Relaxed surfaces of Ba3InRu2O9 (P63/mmc)

Miller indices refer to the conventional cell with roughly a = 5.8 Å, c = 14.3 Å. A slab's termination, or an adsorbate's site, needn't be the most stable one. Unless it was free, the lattice is the bulk crystal's, which may come from another functional.

A (10-10) slab (18 Ba, 6 In, 54 O and 12 Ru atoms), relaxed in r2SCAN:
90
Lattice="5.8558 0 0 0 14.2459 0 0 0 31.0138" pbc="T T F"
In 0 6.991 7.75
O 2.928 10.674 8.107
Ba 0 10.881 8.147
O 1.491 8.282 8.796
O 4.365 8.282 8.796
O 1.53 13.032 8.907
O 4.326 13.032 8.907
Ru 2.928 9.286 9.508
Ba 2.928 1.121 9.64
Ru 2.928 12.036 9.572
O 0 1.279 9.774
O 0 5.941 9.774
Ba 2.928 5.851 9.753
O 1.595 10.607 10.336
O 4.261 10.607 10.336
O 1.408 3.58 10.504
O 4.447 3.58 10.504
Ru 0 2.346 11.229
O 2.928 8.232 11.172
Ba 0 13.025 11.246
Ru 0 4.783 11.267
Ba 0 8.437 11.251
O 2.928 13.035 11.274
O 1.409 1.269 12.084
O 4.447 1.269 12.084
O 1.415 5.85 12.099
O 4.441 5.85 12.099
O 0 3.589 12.885
Ba 2.928 10.695 12.902
In 2.928 0.028 12.996
Ba 2.928 3.558 13.008
In 2.928 7.121 12.989
O 0 10.711 13.074
O 1.415 8.367 13.82
O 4.441 8.367 13.82
O 1.412 13.046 13.857
O 4.444 13.046 13.857
Ru 0 9.424 14.636
Ru 0 11.981 14.647
O 2.928 1.252 14.732
Ba 0 1.353 14.667
Ba 0 5.799 14.665
O 2.928 5.894 14.716
O 1.361 10.695 15.426
O 4.495 10.695 15.426
O 1.567 3.572 15.588
O 4.289 3.572 15.588
O 0 8.375 16.282
Ba 2.928 8.476 16.347
Ba 2.928 12.922 16.349
O 0 13.017 16.298
Ru 2.928 2.301 16.378
Ru 2.928 4.857 16.367
O 1.513 1.244 17.194
O 4.343 1.244 17.194
O 1.516 5.923 17.157
O 4.34 5.923 17.157
O 2.928 3.588 17.94
In 0 7.15 18.018
Ba 0 10.68 18.006
In 0 14.244 18.025
Ba 0 3.572 18.112
O 2.928 10.712 18.129
O 1.519 8.392 18.93
O 4.337 8.392 18.93
O 1.513 12.973 18.914
O 4.343 12.973 18.914
O 0 5.912 19.74
Ru 2.928 11.905 19.747
O 0 1.109 19.842
Ba 2.928 1.314 19.763
Ba 2.928 5.902 19.768
Ru 2.928 9.469 19.784
O 1.519 10.703 20.51
O 4.336 10.703 20.51
O 1.333 3.484 20.678
O 4.523 3.484 20.678
O 2.928 8.401 21.24
O 2.928 13.064 21.24
Ba 0 12.974 21.26
Ru 0 4.913 21.442
Ba 0 8.244 21.373
Ru 0 2.163 21.506
O 1.398 5.909 22.108
O 4.457 5.909 22.108
O 1.437 1.159 22.218
O 4.419 1.159 22.218
O 0 3.551 22.907
Ba 2.928 3.758 22.867
In 2.928 14.113 23.264

A (10-10) slab (18 Ba, 6 In, 54 O and 12 Ru atoms, net moment 1.1 μB), relaxed in r2SCAN with the first 36 atoms held:
90
Lattice="5.8558 0 0 0 14.2459 0 0 0 30.8957" pbc="T T F"
O 0 3.561 12.853
In 2.928 0 12.971
Ba 2.928 3.561 12.971
In 2.928 7.123 12.971
Ba 2.928 10.684 12.971
O 0 10.684 13.089
O 1.415 8.353 13.845
O 4.44 8.353 13.845
O 1.415 13.015 13.845
O 4.44 13.015 13.845
O 2.928 1.23 14.718
Ba 0 1.32 14.662
Ba 0 5.803 14.662
O 2.928 5.892 14.718
Ru 0 9.406 14.662
Ru 0 11.962 14.662
O 1.362 10.684 15.448
O 4.494 10.684 15.448
O 1.566 3.561 15.566
O 4.29 3.561 15.566
O 0 8.353 16.296
O 0 13.015 16.296
Ru 2.928 2.283 16.352
Ru 2.928 4.84 16.352
Ba 2.928 8.443 16.352
Ba 2.928 12.926 16.352
O 1.513 1.23 17.169
O 4.343 1.23 17.169
O 1.513 5.892 17.169
O 4.343 5.892 17.169
O 2.928 3.561 17.924
In 0 0 18.043
Ba 0 3.561 18.043
In 0 7.123 18.043
Ba 0 10.684 18.043
O 2.928 10.684 18.161
In 0 7.144 7.726
In 0 14.225 7.726
O 2.928 10.684 7.996
Ba 0 10.684 8.12
Ba 0 3.561 8.242
O 1.469 8.338 8.819
O 4.387 8.338 8.819
O 1.469 13.031 8.819
O 4.387 13.031 8.819
O 0 1.33 9.497
O 0 5.793 9.497
Ru 2.928 9.403 9.516
Ru 2.928 11.966 9.516
Ba 2.928 1.033 9.775
Ba 2.928 6.089 9.775
O 1.555 10.684 10.332
O 4.301 10.684 10.332
O 1.375 3.561 10.404
O 4.481 3.561 10.404
O 2.928 8.335 11.205
O 2.928 13.033 11.205
Ru 0 2.281 11.252
Ru 0 4.841 11.252
Ba 0 8.478 11.317
Ba 0 12.891 11.317
O 1.425 1.202 12.022
O 4.431 1.202 12.022
O 1.425 5.921 12.022
O 4.431 5.921 12.022
O 1.507 8.414 18.889
O 4.348 8.414 18.889
O 1.507 12.955 18.889
O 4.348 12.955 18.889
O 0 1.134 19.801
O 0 5.989 19.801
Ru 2.928 9.457 19.773
Ru 2.928 11.912 19.773
Ba 2.928 1.394 19.858
Ba 2.928 5.729 19.858
O 1.514 10.684 20.524
O 4.342 10.684 20.524
O 1.228 3.561 20.574
O 4.628 3.561 20.574
O 2.928 8.336 21.199
O 2.928 13.033 21.199
Ba 0 8.349 21.297
Ba 0 13.019 21.297
Ru 0 2.196 21.514
Ru 0 4.927 21.514
O 1.381 1.278 22.069
O 4.475 1.278 22.069
O 1.381 5.845 22.069
O 4.475 5.845 22.069
O 0 3.561 22.85

A (0001) slab (12 Ba, 4 In, 36 O and 8 Ru atoms), relaxed in r2SCAN:
60
Lattice="5.8558 0 0 0 10.1425 0 0 0 30.0459" pbc="T T F"
In 0 0.019 7.633
O 2.928 6.872 9.132
O 1.485 9.32 9.126
O 4.371 9.32 9.126
O 0 1.694 9.158
O 1.403 4.181 9.186
O 4.453 4.181 9.186
Ba 0 6.644 9.249
Ba 2.928 1.804 9.361
Ru 0 3.372 10.038
Ru 2.928 8.473 9.992
Ba 2.928 5.094 11.31
O 1.608 7.709 11.45
O 4.247 7.709 11.45
Ba 0 10.131 11.388
O 1.331 2.599 11.524
O 4.525 2.599 11.524
O 0 4.897 11.487
O 2.928 10.004 11.506
Ru 2.928 8.461 12.747
Ru 0 3.371 12.78
Ba 2.928 1.696 13.671
Ba 0 6.754 13.655
O 0 1.76 13.838
O 1.398 4.201 13.818
O 4.458 4.201 13.818
O 2.928 6.819 13.769
O 1.519 9.241 13.815
O 4.337 9.241 13.815
In 2.928 5.083 15.011
In 0 10.131 15.035
O 1.53 0.871 16.228
O 4.326 0.871 16.228
O 2.928 3.311 16.208
O 1.409 5.973 16.231
O 4.447 5.973 16.231
O 0 8.395 16.278
Ba 0 3.375 16.376
Ba 2.928 8.459 16.391
Ru 2.928 1.7 17.266
Ru 0 6.753 17.299
O 1.597 2.472 18.522
O 4.259 2.472 18.522
O 0 5.21 18.541
O 2.928 0.174 18.558
O 1.32 7.504 18.597
O 4.536 7.504 18.597
Ba 2.928 5.082 18.658
Ba 0 10.119 18.737
Ru 2.928 1.699 20.008
Ru 0 6.741 20.055
Ba 0 3.266 20.685
Ba 2.928 8.569 20.797
O 1.525 0.89 20.86
O 4.331 0.89 20.86
O 2.928 3.377 20.888
O 1.443 5.893 20.921
O 4.413 5.893 20.921
O 0 8.342 20.915
In 2.928 5.052 22.414

A (10-11) slab (18 Ba, 6 In, 54 O and 12 Ru atoms, net moment 0.9 μB), relaxed in r2SCAN with the first 30 atoms held:
90
Lattice="5.8558 0 0 2.9279 15.1216 0 0 0 29.3365" pbc="T T F"
Ba 5.856 3.199 12.678
Ba 2.928 8.365 12.722
O 1.566 0.784 12.778
O 4.29 0.784 12.778
O 2.928 3.265 12.761
O 1.415 5.876 12.763
O 4.44 5.876 12.763
O 5.856 8.325 12.833
Ru 5.856 14.438 13.09
O 4.44 13.172 13.507
O 7.271 13.172 13.507
Ru 2.928 1.725 13.947
Ru 5.856 6.594 13.886
In 2.928 11.72 13.917
O 4.44 10.268 14.327
O 7.271 10.268 14.327
Ru 5.856 9.002 14.743
O 5.856 15.115 15
O 1.513 2.443 15.07
O 4.343 2.443 15.07
O 5.856 5.054 15.073
O 4.494 7.534 15.055
O 7.217 7.534 15.055
Ba 2.928 15.075 15.111
Ba 2.928 5.12 15.156
O 2.928 12.294 15.975
Ba 5.856 12.397 15.952
In 5.856 3.309 16.305
O 5.856 9.446 16.636
Ba 2.928 9.342 16.659
O 5.856 4.884 8.03
Ba 2.928 4.984 7.981
O 1.346 2.424 8.093
O 4.51 2.424 8.093
O 1.53 7.462 8.114
O 4.326 7.462 8.114
Ba 5.856 9.736 8.087
O 2.928 9.953 8.11
Ru 5.856 0.988 8.5
O 4.344 14.861 8.737
O 7.368 14.861 8.737
Ru 5.856 3.437 9.092
Ru 2.928 8.187 9.061
In 5.856 13.474 9.166
O 4.42 11.952 9.469
O 7.291 11.952 9.469
Ru 2.928 10.802 9.886
O 5.856 1.605 10.286
Ba 2.928 1.675 10.262
O 1.414 4.161 10.285
O 4.441 4.161 10.285
Ba 5.856 6.707 10.329
O 4.251 9.328 10.251
O 7.461 9.328 10.251
O 2.928 6.761 10.379
O 5.856 13.976 11.208
Ba 2.928 14.064 11.202
In 2.928 4.993 11.538
O 2.928 11.269 11.79
Ba 5.856 11.026 11.863
Ba 5.856 6.667 17.441
Ba 2.928 1.495 17.485
O 5.856 1.594 17.599
O 1.509 4.171 17.577
O 4.347 4.171 17.577
O 2.928 6.57 17.597
O 4.304 14.195 17.592
O 7.408 14.195 17.592
Ru 2.928 12.758 17.869
O 4.33 11.466 18.28
O 7.382 11.466 18.28
Ru 2.928 4.898 18.716
In 5.856 10.035 18.706
Ru 5.856 0.028 18.826
O 4.323 8.52 19.029
O 7.389 8.52 19.029
Ru 2.928 7.243 19.536
Ba 5.856 13.4 19.748
O 1.448 0.759 19.833
O 4.408 0.759 19.833
O 2.928 3.321 19.776
Ba 5.856 3.355 19.756
O 1.52 5.834 19.839
O 4.336 5.834 19.839
O 2.928 13.358 19.802
Ba 2.928 10.533 20.504
O 5.856 10.43 20.756
Ba 5.856 7.748 21.172
In 2.928 1.646 21.262
O 2.928 7.913 21.29

A (10-11) slab (18 Ba, 6 In, 54 O and 12 Ru atoms), relaxed in r2SCAN with the first 30 atoms held:
90
Lattice="5.8558 0 0 2.9279 15.1216 0 0 0 29.3365" pbc="T T F"
Ba 5.856 3.199 12.678
Ba 2.928 8.365 12.722
O 1.566 0.784 12.778
O 4.29 0.784 12.778
O 2.928 3.265 12.761
O 1.415 5.876 12.763
O 4.44 5.876 12.763
O 5.856 8.325 12.833
Ru 5.856 14.438 13.09
O 4.44 13.172 13.507
O 7.271 13.172 13.507
Ru 2.928 1.725 13.947
Ru 5.856 6.594 13.886
In 2.928 11.72 13.917
O 4.44 10.268 14.327
O 7.271 10.268 14.327
Ru 5.856 9.002 14.743
O 5.856 15.115 15
O 1.513 2.443 15.07
O 4.343 2.443 15.07
O 5.856 5.054 15.073
O 4.494 7.534 15.055
O 7.217 7.534 15.055
Ba 2.928 15.075 15.111
Ba 2.928 5.12 15.156
O 2.928 12.294 15.975
Ba 5.856 12.397 15.952
In 5.856 3.309 16.305
O 5.856 9.446 16.636
Ba 2.928 9.342 16.659
O 5.856 4.95 8.041
Ba 2.928 5.013 7.977
O 1.294 2.404 8.124
O 4.562 2.404 8.124
O 1.531 7.473 8.102
O 4.325 7.473 8.102
Ba 5.856 9.735 8.084
O 2.928 9.958 8.116
Ru 5.856 0.903 8.467
O 4.357 14.805 8.679
O 7.354 14.805 8.679
Ru 5.856 3.5 9.107
Ru 2.928 8.188 9.058
In 5.856 13.441 9.169
O 4.42 11.933 9.488
O 7.291 11.933 9.488
Ru 2.928 10.79 9.898
O 5.856 1.58 10.23
Ba 2.928 1.67 10.234
O 1.429 4.161 10.29
O 4.427 4.161 10.29
Ba 5.856 6.735 10.334
O 4.253 9.314 10.257
O 7.459 9.314 10.257
O 2.928 6.753 10.366
O 5.856 13.986 11.203
Ba 2.928 14.064 11.203
In 2.928 4.998 11.547
O 2.928 11.256 11.8
Ba 5.856 11.017 11.87
Ba 2.928 1.532 17.506
Ba 5.856 6.668 17.454
O 5.856 1.586 17.61
O 1.502 4.147 17.572
O 4.353 4.147 17.572
O 2.928 6.569 17.607
O 4.282 14.195 17.614
O 7.429 14.195 17.614
Ru 2.928 12.737 17.858
O 4.331 11.472 18.255
O 7.381 11.472 18.255
Ru 2.928 4.883 18.712
In 5.856 10.038 18.714
Ru 5.856 0.069 18.851
O 4.329 8.555 19.041
O 7.383 8.555 19.041
Ru 2.928 7.277 19.554
O 2.928 3.311 19.815
Ba 5.856 3.438 19.771
O 1.518 5.849 19.824
O 4.338 5.849 19.824
O 2.928 13.37 19.776
Ba 5.856 13.385 19.771
O 1.442 0.764 19.852
O 4.413 0.764 19.852
Ba 2.928 10.516 20.53
O 5.856 10.524 20.745
Ba 5.856 7.733 21.167
In 2.928 1.678 21.298
O 2.928 7.934 21.328

A (20-21) slab (30 Ba, 10 In, 90 O and 20 Ru atoms, net moment 0.5 μB), relaxed in r2SCAN with the first 72 atoms held:
150
Lattice="5.8558 0 0 2.9279 28.9395 0 0 0 30.1543" pbc="T T F"
In 2.928 6.124 12.269
Ru 5.856 15.681 12.253
Ru 2.928 25.507 12.285
Ru 5.856 18.198 12.701
O 4.29 24.111 12.835
O 7.422 24.111 12.835
Ba 5.856 0.115 12.916
Ba 2.928 9.63 12.893
O 4.44 14.501 12.873
O 7.271 14.501 12.873
O 2.928 0.017 12.956
O 5.856 9.61 13.009
O 1.415 7.182 13.344
O 4.44 7.182 13.344
O 2.928 21.667 13.261
Ba 5.856 21.746 13.332
In 2.928 13.137 13.517
Ba 5.856 4.528 13.702
O 4.44 19.091 13.69
O 7.271 19.091 13.69
O 2.928 4.607 13.773
O 5.856 16.664 14.025
Ba 2.928 16.643 14.141
Ba 5.856 26.159 14.118
O 2.928 26.257 14.078
O 1.566 2.163 14.199
O 4.29 2.163 14.199
O 1.415 11.772 14.161
O 4.44 11.772 14.161
Ru 5.856 8.076 14.333
Ru 2.928 0.767 14.749
Ru 5.856 10.592 14.781
In 2.928 20.149 14.765
Ru 2.928 3.284 15.197
O 1.362 9.196 15.331
O 4.494 9.196 15.331
Ba 5.856 14.14 15.413
Ba 2.928 23.656 15.389
O 4.44 28.527 15.369
O 7.271 28.527 15.369
O 2.928 14.042 15.452
O 5.856 23.635 15.505
Ba 2.928 6.832 15.829
O 5.856 6.753 15.758
O 4.44 21.208 15.84
O 7.271 21.208 15.84
In 2.928 27.162 16.013
O 1.513 4.177 16.186
O 4.343 4.177 16.186
Ba 5.856 18.553 16.198
O 2.928 18.632 16.269
O 2.928 1.75 16.521
Ba 5.856 1.729 16.637
Ba 2.928 11.244 16.614
O 5.856 11.343 16.575
O 4.29 16.188 16.696
O 7.422 16.188 16.696
O 4.44 25.798 16.657
O 7.271 25.798 16.657
Ru 5.856 22.101 16.829
Ru 2.928 14.792 17.246
In 5.856 5.235 17.261
Ru 5.856 24.618 17.277
Ru 2.928 17.309 17.693
O 4.494 23.222 17.827
O 7.217 23.222 17.827
Ba 5.856 8.742 17.886
O 1.513 13.613 17.866
O 4.343 13.613 17.866
O 2.928 28.068 17.948
Ba 5.856 28.166 17.909
O 2.928 8.721 18.002
O 2.928 10.48 8.091
Ba 5.856 10.453 8.139
O 1.53 8.04 8.44
O 4.326 8.04 8.44
Ba 2.928 5.642 8.746
O 5.856 5.493 8.857
O 1.523 12.632 9.24
O 4.333 12.632 9.24
O 1.278 2.952 9.34
O 4.578 2.952 9.34
Ru 2.928 8.885 9.269
Ru 2.928 11.603 9.738
Ru 5.856 1.549 9.921
Ru 5.856 4.237 10.142
O 1.419 0.36 10.339
O 4.437 0.36 10.339
O 1.611 10.096 10.322
O 4.245 10.096 10.322
Ba 2.928 14.898 10.495
O 5.856 14.883 10.619
Ba 5.856 24.24 10.593
O 2.928 24.483 10.61
O 2.928 7.575 10.754
Ba 5.856 7.747 10.77
O 4.333 22.026 10.92
O 7.378 22.026 10.92
In 5.856 28.033 11.073
O 1.433 5.023 11.196
O 4.423 5.023 11.196
Ba 2.928 19.519 11.306
O 5.856 19.501 11.442
Ba 2.928 2.606 11.54
O 5.856 2.485 11.552
Ba 5.856 12.197 11.561
O 2.928 12.315 11.578
O 4.41 26.618 11.701
O 7.301 26.618 11.701
O 4.449 17.067 11.755
O 7.262 17.067 11.755
Ru 2.928 22.848 11.754
O 5.856 20.719 18.146
Ba 2.928 20.754 18.155
O 1.504 6.294 18.368
O 4.352 6.294 18.368
In 5.856 12.275 18.529
O 4.367 18.204 18.588
O 7.345 18.204 18.588
Ba 2.928 3.71 18.715
O 5.856 3.767 18.812
Ba 2.928 25.286 18.938
O 2.928 15.727 19.011
Ba 5.856 15.78 18.977
O 5.856 25.475 18.995
O 1.529 10.863 19.111
O 4.327 10.863 19.111
O 1.324 1.281 19.265
O 4.532 1.281 19.265
Ru 2.928 7.22 19.368
Ru 2.928 9.698 19.818
Ru 2.928 28.724 19.788
In 5.856 19.309 19.872
Ba 2.928 13.077 20.233
Ru 5.856 2.489 20.284
O 1.518 8.33 20.32
O 4.338 8.33 20.32
O 4.371 27.629 20.307
O 7.341 27.629 20.307
O 5.856 13.027 20.485
O 2.928 5.839 20.698
Ba 5.856 5.977 20.66
In 5.856 26.095 21.108
O 1.445 3.335 21.157
O 4.411 3.335 21.157
Ba 2.928 0.89 21.421
O 5.856 0.88 21.449
Ba 5.856 10.467 21.356
O 2.928 10.632 21.456
In 2.928 4.488 22.443
